Relaxed structures from a DFT study of the aqueous cleavage of the Si-O bond of Si(OH)2F-OSiH3 (a cluster model of SiO2) by H2F3⁻; 3 further explicit waters

They can include metastable forms and fragments. Learned potentials proposed many of the starting structures.

The reactants' complex (4 F, 13 H, 6 O and 2 Si atoms, charge -1, singlet), relaxed in B3LYP-D4 in a continuum of water:
25
pbc="F F F"
O -1.546 -1.88 -0.027
Si -1.939 -0.379 -0.465
O -1.359 0.778 0.517
F -3.551 -0.35 -0.433
O -1.509 -0.024 -1.978
Si -0.942 1.005 -3.133
F -1.255 0.233 2.952
F 2.325 1.259 2.162
F 0.818 -2.22 0.825
O 0.901 -0.789 2.835
O 1.991 -0.781 -1.019
O 1.251 1.479 0.083
H -0.611 -2.056 0.308
H -1.363 0.594 1.521
H 0.373 0.512 -3.602
H -0.797 2.367 -2.568
H -1.904 1.023 -4.258
H 1.808 1.4 1.148
H 0.284 1.331 0.25
H 0.888 -1.403 2
H 1.524 -0.031 2.63
H 1.589 -0.99 -1.876
H 1.564 -1.397 -0.365
H 1.547 0.659 -0.428
H -0.087 -0.341 2.92

The products' complex (4 F, 13 H, 6 O and 2 Si atoms, charge -1, singlet), relaxed in B3LYP-D4 in a continuum of water:
25
pbc="F F F"
O 1.483 0.642 -1.548
Si 0.087 0.356 -2.273
O -1.207 0.303 -1.31
F 0.084 -1.02 -3.094
O -0.824 1.787 0.822
Si -0.04 3.242 0.66
F 0.13 0.052 2.427
F -0.089 1.473 -3.408
F -1.451 -1.639 2.578
O 0.926 -3.068 -0.339
O -1.688 -2.258 -0.105
O 1.961 -0.702 0.599
H 1.7 0.146 -0.68
H -0.738 -0.882 2.531
H -0.641 4.264 1.552
H 1.399 3.093 0.986
H -0.207 3.658 -0.752
H -0.037 -2.831 -0.31
H -1.691 -2.063 0.855
H -1.159 0.872 -0.483
H -1.636 -1.38 -0.533
H 1.134 -3.151 -1.282
H 1.326 -0.427 1.301
H -0.47 1.13 1.496
H 1.647 -1.596 0.309

An intermediate (4 F, 13 H, 6 O and 2 Si atoms, charge -1, singlet), relaxed in B3LYP-D4 in a continuum of water:
25
pbc="F F F"
O 3.237 1.374 0.608
Si 1.626 0.956 0.743
O 1.025 0.142 2.092
F 1.261 2.481 1.494
O 0.575 1.264 -0.509
Si -0.44 2.499 -0.889
F -0.243 -3.619 0.275
F -2.625 -0.405 0.358
F 2.011 -0.574 0.055
O -1.783 -0.935 -2.168
O -1.065 -1.526 1.771
O 0.487 -2.157 -1.445
H 3.43 2.261 0.945
H 0.73 0.742 2.793
H -1.446 2.738 0.174
H 0.307 3.756 -1.144
H -1.148 2.11 -2.135
H 0.088 -2.986 -0.519
H 1.047 -1.497 -0.973
H -2.149 -0.678 -1.292
H -1.655 -0.098 -2.643
H -0.259 -0.953 1.887
H -0.759 -2.339 1.304
H -1.931 -0.893 0.982
H -0.322 -1.661 -1.761
